Relaxed point defects in LiMgAlP2 (Pna21)

Each is one defect in a periodic cell, named by the atoms that it adds and removes. Nearby atoms may have rearranged, and its site needn't be the most stable one. Unless it was free, the lattice is the bulk crystal's, which may come from another functional.

Mg in place of one P atom (Al12Li12Mg13P23, charge +2, atomic moments summing to 0.3 μB), relaxed in r2SCAN:
60
Lattice="-6.9498 0 6.5262 0 -8.3055 6.5262 6.9498 8.3055 6.5262" pbc="T T T"
P 0.455 1.097 2.324
Al -0.599 -0.905 3.15
Li -1.401 1.532 4.178
Li 1.73 3.061 4.755
Mg 0.419 -2.926 5.159
P -0.545 -0.705 5.533
P 3.083 5.01 5.703
P -0.601 -5.184 5.826
P 2.815 1.109 5.778
P -0.586 3.163 5.86
Mg -2.91 -0.897 6.245
Al 0.531 1.119 6.573
Al 3.988 2.991 6.607
Li -1.755 -2.988 7.632
Mg 1.427 -4.741 7.822
Li 1.49 -1.433 7.946
Li -5.266 -1.001 7.921
Li 5.084 5.173 7.901
P -2.945 -1.138 8.942
P 0.386 0.785 8.915
P -3.032 3.144 8.869
P -2.889 -5.011 9.041
P 4.078 -1.205 9.047
P 3.853 3.177 8.986
P 4.079 7.154 8.98
P -6.384 -2.952 9.057
P 0.647 5.285 9.126
Mg 6.283 3.12 9.545
Mg -4.052 -7.294 9.621
Mg -4.138 0.933 9.699
Mg 2.765 0.897 9.665
Mg -0.596 3.071 9.653
Al -4.022 -3.053 9.782
Al -0.721 -1.118 9.822
Al 3.088 -3.173 9.897
Al 2.973 5.226 9.872
Mg -0.667 -4.045 10.041
Li -5.142 -5.277 11.108
Li 5.171 1.12 11.243
Li -1.731 1.03 11.314
Li 1.831 3.105 11.264
P -4.141 -7.113 12.244
P -0.484 -0.953 12.209
P -0.48 7.417 12.219
P -4.062 -3.26 12.272
P 2.829 1.157 12.342
P -0.65 3.003 12.31
P 3.055 5.076 12.251
Mg 0.605 5.165 12.844
Mg 4.049 -1.001 12.881
Al -6.437 -7.218 13.001
Al -2.883 -5.266 13.005
Mg 0.736 -3.077 13.047
Mg -2.895 -1.024 12.972
Al 0.509 1.077 13.102
Al 3.998 3.066 13.173
Li -1.678 -3.134 14.509
Li 1.724 -1.01 14.652
P 0.448 0.92 15.486
Al -0.543 -1.096 16.386

Mg in place of one P atom (Al12Li12Mg13P23, charge +4, atomic moments summing to 0.2 μB), relaxed in r2SCAN:
60
Lattice="-6.9498 0 6.5262 0 -8.3055 6.5262 6.9498 8.3055 6.5262" pbc="T T T"
Al -0.638 -1.486 3.435
Li -1.54 1.218 4.577
Li 1.617 3.126 4.672
P -3.952 1.097 5.543
P -0.499 -5.372 5.714
P -0.368 -0.952 5.668
P 2.785 1.073 5.748
P 3.075 4.985 5.708
P -0.644 3.007 6.066
Mg 0.779 -3.179 6.163
Mg -2.804 -1.009 6.273
Al 0.567 1.051 6.631
Al 3.969 2.946 6.573
Li -5.49 -0.904 7.515
Li 5.143 5.071 7.728
Li -1.719 -2.995 7.792
Li 1.681 -1.129 8.034
Mg -0.185 -5.553 8.275
P -2.779 -5.069 8.9
P -6.241 -3.031 8.869
P -2.833 -1.094 8.925
P -3.209 3.154 8.95
P 4.206 7.049 8.943
P 4.099 -1.223 9.049
P 0.442 0.867 8.977
P 3.938 3.124 8.964
P 0.582 -3.139 9.068
P 0.669 5.174 9.187
Al -4.002 -2.972 9.635
Mg 2.824 0.907 9.647
Mg -4.163 0.911 9.709
Mg -0.742 3.054 9.655
Al -0.529 -1.078 9.819
Al 3.037 5.146 9.84
Al 2.936 -3.117 9.883
Mg -1.381 -3.808 10.759
Li -4.751 -5.17 10.905
Li 5.042 1.071 11.148
Li 1.762 3.022 11.103
Li -1.731 0.968 11.27
Al -6.224 -7.361 11.691
P -3.721 -3.266 12.05
P -0.413 -1.047 12.238
P 3.114 5.041 12.196
P -0.465 7.353 12.21
P -0.659 2.912 12.336
P 2.839 1.119 12.359
Mg 0.649 5.071 12.683
Mg 4.055 -1.049 12.84
Mg -2.826 -0.995 12.977
Al 4.037 3.044 13.026
Al -3.012 -5.326 13.143
Al 0.543 1.026 13.102
Mg 0.772 -3.244 13.154
Li -1.773 -3.19 14.442
Li 1.721 -1.157 14.653
P 0.508 0.812 15.604
Mg 3.072 0.961 15.889
Mg -0.573 3.122 16.025
Al -0.573 -1.247 16.395

Mg in place of one P atom (Al12Li12Mg13P23, charge -2, atomic moments summing to 0.3 μB), loosely relaxed in r2SCAN:
60
Lattice="-6.9498 0 6.5262 0 -8.3055 6.5262 6.9498 8.3055 6.5262" pbc="T T T"
P 0.317 1.096 2.397
Al -0.655 -0.891 3.287
Li 2.007 3.361 4.545
Li -1.825 1.234 4.931
Mg 0.358 -2.938 5.372
P -0.67 -5.271 5.635
P -0.597 -0.685 5.67
P 2.745 1.24 5.74
P 3.278 5.128 5.86
P -0.781 3.142 5.953
Mg -3.035 -0.998 6.319
Al 0.496 -7.106 6.542
Al 0.512 1.304 6.645
Al 4.073 3.005 6.572
Li 0.937 -1.067 7.895
Mg 1.335 -3.981 8.049
Li -5.47 -0.958 8.015
Li 5.054 5.19 7.983
Li -1.502 -2.783 8.204
P -3.162 -1.042 8.837
P -3.076 -4.954 8.905
P 0.444 1.102 8.94
P 3.899 3.198 8.94
P 4.335 -0.996 9.03
P -3.276 3.461 8.954
P -6.475 -2.948 9.14
P 0.623 5.239 9.125
P 4.04 7.184 9.063
Mg 6.303 3.064 9.508
Mg -4.053 -7.223 9.566
Mg 2.798 0.924 9.579
Al -4.073 -2.954 9.727
Mg -4.178 1.059 9.692
Mg -0.842 3.087 9.737
Al 2.918 5.188 9.818
Mg -0.737 -4.961 9.92
Al 3.022 -2.666 10.034
Li -1.167 -0.327 10.017
Al 0.455 -2.465 10.12
Li -5.121 -5.17 11.085
Li 5.169 1.017 11.113
Li 1.665 3.028 11.064
P -4.041 -3.124 12.152
P -0.319 -1.127 12.195
P 2.97 5.039 12.154
P -0.36 7.448 12.249
P -4.172 -7.039 12.274
P 2.872 1.15 12.263
P -0.621 2.935 12.322
Mg -2.813 -0.863 12.866
Mg 0.577 5.105 12.911
Mg 0.802 -3.263 13.009
Mg 4.19 -0.893 13.007
Al 0.541 0.967 12.982
Al -3.058 -5.12 13.117
Al 3.996 3.118 13.056
Li -1.629 -2.993 14.43
Li 1.677 -1.092 14.48
P 0.533 0.919 15.396
Al -0.389 -1.049 16.387

Al in place of one P atom (Al13Li12Mg12P23, charge -2), relaxed in r2SCAN:
60
Lattice="-6.9498 0 6.5262 0 -8.3055 6.5262 6.9498 8.3055 6.5262" pbc="T T T"
P 0.402 0.894 2.371
Al -0.547 -1.082 3.273
Li 2.04 3.182 4.366
Li -1.796 1.062 4.885
P -0.663 -5.331 5.634
P -0.454 -0.848 5.631
P 2.8 1.198 5.717
P 3.05 5.154 5.723
P -4.137 1.137 5.795
P -0.724 3.045 5.86
Mg 0.538 -3.142 6.302
Mg -2.838 -1.04 6.41
Al 0.521 1.161 6.562
Al 3.955 3.105 6.559
Li -5.303 -1.035 7.944
Li 5.154 5.203 7.934
Li 1.644 -1.054 8.015
Li -1.736 -3.126 8.177
P -3.101 -5.096 8.898
P 0.462 0.94 8.93
P 3.911 3.23 8.925
Al 0.712 -3.19 9.027
P -6.341 -3.02 8.993
P -2.915 -1.124 9.005
P 4.272 -1.089 8.986
P -3.008 3.248 8.983
P 4.123 7.159 9.02
P 0.685 5.247 9.152
Mg 6.335 3.106 9.542
Mg -4.135 0.996 9.568
Mg 2.866 0.971 9.622
Mg -0.61 3.144 9.602
Mg -0.717 -5.275 9.746
Al -4.038 -3.077 9.779
Al 3.09 -2.935 9.836
Al -0.541 -1.1 9.78
Al 2.964 5.251 9.814
Li 5.304 0.984 11.069
Li -5.19 -5.227 11.202
Li -1.734 1.083 11.201
Li 1.761 3.127 11.161
Mg 0.506 -3.075 11.727
P -3.958 -3.235 12.141
P -0.518 -0.821 12.217
P 3.058 5.058 12.182
P -0.433 7.41 12.209
P 2.825 1.154 12.252
P -0.655 3.033 12.298
Mg 0.63 5.165 12.843
Mg -2.919 -0.983 12.891
Mg 4.126 -0.93 12.951
Al -6.455 -7.185 13.068
Al -3.014 -5.215 13.142
Al 0.528 1.129 13.101
Al 4.018 3.058 13.05
Li 1.479 -1.442 14.05
Li -1.364 -3.059 14.225
P 0.493 0.883 15.448
Mg 2.855 0.945 16.145
Al -0.421 -1.127 16.363

Al in place of one P atom (Al13Li12Mg12P23, charge -1, atomic moments summing to 0.3 μB), relaxed in r2SCAN:
60
Lattice="-6.9498 0 6.5262 0 -8.3055 6.5262 6.9498 8.3055 6.5262" pbc="T T T"
P 0.425 0.874 2.378
Al -0.545 -1.085 3.287
Li 2.055 3.159 4.378
Li -1.824 1.071 4.867
P -0.465 -0.816 5.648
P -0.677 -5.332 5.671
P 2.812 1.189 5.716
P -4.14 1.146 5.801
P -0.73 3.071 5.825
P 3.105 5.15 5.77
Mg 0.471 -3.109 6.183
Mg -2.857 -1.035 6.391
Al 0.526 1.199 6.537
Al 3.979 3.077 6.585
Li -5.31 -1.062 7.923
Li 1.646 -1.007 7.947
Li 5.142 5.203 7.96
Li -1.771 -3.165 8.102
P -3.112 -5.104 8.92
P 0.463 1.002 8.901
P 3.913 3.228 8.945
Al 0.743 -3.203 9.046
P -6.343 -3.027 9.019
P -2.887 -1.147 9
P 4.261 -1.087 8.963
P -3.049 3.277 8.973
P 0.679 5.25 9.135
P 4.124 7.163 9.053
Mg -4.114 0.985 9.555
Mg 2.871 0.975 9.614
Mg 6.333 3.093 9.555
Mg -0.648 3.186 9.64
Mg -0.718 -5.313 9.712
Al -0.526 -1.014 9.681
Al -4.043 -3.078 9.799
Al 2.956 5.249 9.831
Al 3.141 -2.911 9.918
Li 5.277 0.983 11.094
Li 1.763 3.114 11.147
Li -5.197 -5.234 11.208
Li -1.736 1.079 11.199
Mg 0.594 -3.103 11.846
P -0.499 -0.87 12.13
P -3.997 -3.225 12.181
P 2.827 1.132 12.246
P 3.043 5.051 12.201
P -0.424 7.408 12.21
P -0.652 3.006 12.297
Mg -2.901 -0.995 12.861
Mg 0.615 5.146 12.856
Mg 4.157 -0.91 12.999
Al -6.449 -7.191 13.078
Al -3.025 -5.203 13.138
Al 0.54 1.095 13.069
Al 3.987 3.042 13.063
Li 1.522 -1.406 14.099
Li -1.374 -3.054 14.217
P 0.477 0.869 15.42
Mg 2.831 0.938 16.152
Al -0.425 -1.127 16.364

Al in place of one Li atom (Al13Li11Mg12P24, charge +1, atomic moments summing to 0.4 μB), loosely relaxed in r2SCAN:
60
Lattice="-6.9498 0 6.5262 0 -8.3055 6.5262 6.9498 8.3055 6.5262" pbc="T T T"
P 0.479 0.916 2.384
Al -0.487 -1.095 3.259
Li -1.691 1.033 4.643
Li 1.768 3.107 4.604
P -0.413 -0.922 5.631
P 3.022 5.104 5.621
P -0.64 -5.283 5.736
P -4.105 1.137 5.749
P 2.904 1.153 5.696
P -0.618 3.017 5.702
Mg -2.836 -1.019 6.309
Mg 0.65 -3.158 6.366
Al 0.495 1.088 6.518
Al 3.941 3.127 6.567
Li -1.78 -3.147 7.907
Li -5.245 -1.045 7.917
Li 1.667 -1.047 7.982
Li 5.198 5.225 8.031
P -3.049 -5.095 8.888
P -2.859 -1.184 8.935
P 0.462 0.924 8.868
P -3.057 3.296 8.869
P 3.9 3.251 8.914
P -6.323 -3.033 8.964
P 0.612 -3.002 9.016
P 4.108 -1.123 8.977
P 0.624 5.288 8.991
P 4.127 7.187 9.016
Mg -4.012 1.016 9.506
Mg -0.651 3.11 9.532
Mg -4.109 -7.303 9.646
Mg -0.637 -5.171 9.581
Mg 2.855 0.999 9.593
Mg 6.316 3.144 9.63
Al -4.007 -3.09 9.748
Al -0.586 -1.059 9.712
Al 2.93 -3.028 9.773
Al 2.953 5.264 9.797
Li 1.804 3.109 11.146
Li -5.188 -5.208 11.218
Li 5.247 1.044 11.228
Al -1.746 1.066 11.302
P -3.91 -3.257 12.119
P -0.506 -0.832 12.122
P 2.839 1.127 12.235
P -0.654 2.977 12.242
P 3.026 5.048 12.153
P -0.438 7.405 12.16
Mg 0.628 5.186 12.85
Mg 0.625 -3.165 12.887
Mg -2.913 -1.074 12.907
Mg 4.124 -0.995 12.905
Al -2.942 -5.24 13.032
Al 3.988 3.043 13.049
Al -6.419 -7.198 13.066
Al 0.597 1.107 13.093
Li -1.775 -3.105 14.522
Li 1.765 -1.058 14.551
P 0.442 0.908 15.431
Al -0.533 -1.095 16.314

One Li vacancy (Al24Li23Mg24P48, charge -1), relaxed in r2SCAN:
119
Lattice="6.9498 8.3055 -6.5262 6.9498 -8.3055 -6.5262 -13.8997 0 -6.5262" pbc="T T T"
P 0.521 0.918 -17.163
Mg 2.987 0.977 -16.351
Al -0.502 -1.08 -16.313
Li -1.716 1.031 -14.871
Li 1.752 3.082 -14.873
P -3.91 -3.248 -13.947
P 3.049 -3.221 -13.937
P 6.567 -0.97 -13.913
P -0.439 -0.927 -13.936
P -3.909 5.061 -13.943
P -4.118 1.123 -13.846
P 2.77 1.131 -13.782
P -0.66 3.015 -13.839
Mg 4.162 -0.92 -13.299
Mg -6.317 -3.151 -13.23
Mg 0.637 -3.163 -13.201
Mg -2.834 -1.03 -13.213
Mg 0.64 5.147 -13.202
Mg -6.313 5.168 -13.224
Al -2.954 -5.254 -13.058
Al -6.427 1.086 -13.053
Al 7.403 1.074 -13.081
Al 4.007 3.015 -13.064
Al -6.414 -7.212 -13.019
Al 0.496 1.088 -13.023
Al -2.96 3.054 -13.048
Li 5.188 -3.083 -11.667
Li -1.742 -3.157 -11.57
Li -5.234 -1.052 -11.619
Li 1.725 -1.067 -11.634
Li 8.643 -1.043 -11.649
Li -1.747 5.183 -11.606
Li -5.195 7.28 -11.581
P -3.084 -5.067 -10.698
P 3.922 -5.062 -10.693
P -6.508 0.905 -10.679
P 0.417 0.889 -10.654
P 7.378 0.901 -10.687
P -3.038 3.228 -10.675
P 3.903 3.235 -10.679
P 0.628 -3.076 -10.557
P -6.316 -3.024 -10.592
P 7.602 -3.027 -10.573
P -2.828 -1.154 -10.578
P 4.121 -1.138 -10.598
P 11.076 -1.132 -10.592
P -6.301 5.292 -10.586
P 0.631 5.305 -10.564
P -2.819 7.14 -10.602
Mg -7.576 -5.179 -9.965
Mg 6.315 -5.158 -9.959
Mg -4.1 0.996 -9.961
Mg 2.84 0.998 -9.981
Mg 9.783 0.996 -9.966
Mg -7.575 3.145 -9.964
Mg -0.625 3.143 -9.961
Mg 6.317 3.133 -9.98
Mg -0.744 -5.303 -9.839
Al -4.008 -3.069 -9.783
Al 2.952 -3.064 -9.798
Al 9.91 -3.055 -9.79
Al -7.471 -1.101 -9.792
Al -0.509 -1.131 -9.772
Al 6.426 -1.1 -9.79
Al -3.986 5.238 -9.784
Al 2.949 5.241 -9.792
Al -0.541 7.267 -9.739
Li 1.718 -5.194 -8.36
Li 8.708 -5.2 -8.36
Li -8.657 1.036 -8.354
Li -1.696 1.026 -8.365
Li 5.238 1.036 -8.369
Li -5.177 3.118 -8.354
Li 1.775 3.1 -8.367
Li 8.71 3.105 -8.359
Li 5.231 -7.262 -8.338
P -3.912 -3.263 -7.414
P 3.041 -3.246 -7.421
P -7.377 -0.921 -7.422
P -0.432 -0.93 -7.401
P 6.514 -0.919 -7.417
P 3.063 5.048 -7.419
P 6.511 7.401 -7.401
P 2.813 -7.171 -7.328
P -0.651 -5.274 -7.27
P 6.307 -5.297 -7.308
P -11.064 1.127 -7.333
P -4.105 1.136 -7.332
P 2.835 1.126 -7.325
P -7.588 3.009 -7.331
P -0.632 3.004 -7.326
P 6.316 3.011 -7.328
Mg 0.638 -3.163 -6.675
Mg -9.782 -1.017 -6.698
Mg -2.848 -1.023 -6.706
Mg 4.106 -1.018 -6.708
Mg 0.663 5.13 -6.688
Mg 4.095 7.299 -6.708
Al 3.983 -5.256 -6.529
Al -6.415 1.088 -6.531
Al 0.524 1.083 -6.525
Al 4.01 3.046 -6.527
Al -2.943 3.066 -6.538
Li -1.761 -3.133 -5.109
Li 5.186 -3.123 -5.097
Li -5.245 -1.046 -5.074
Li 1.711 -1.049 -5.09
Li 5.193 5.2 -5.097
P 3.911 -5.078 -4.152
P -6.492 0.908 -4.17
P 3.917 3.24 -4.155
P -2.826 -1.145 -4.063
P 4.119 -1.142 -4.064
P 0.437 0.911 -4.15
P 0.648 -3.016 -4.034
Mg -4.097 1.012 -3.439
Mg 2.847 1.006 -3.441
Al 2.959 -3.066 -3.259
Al -0.521 -1.094 -3.25
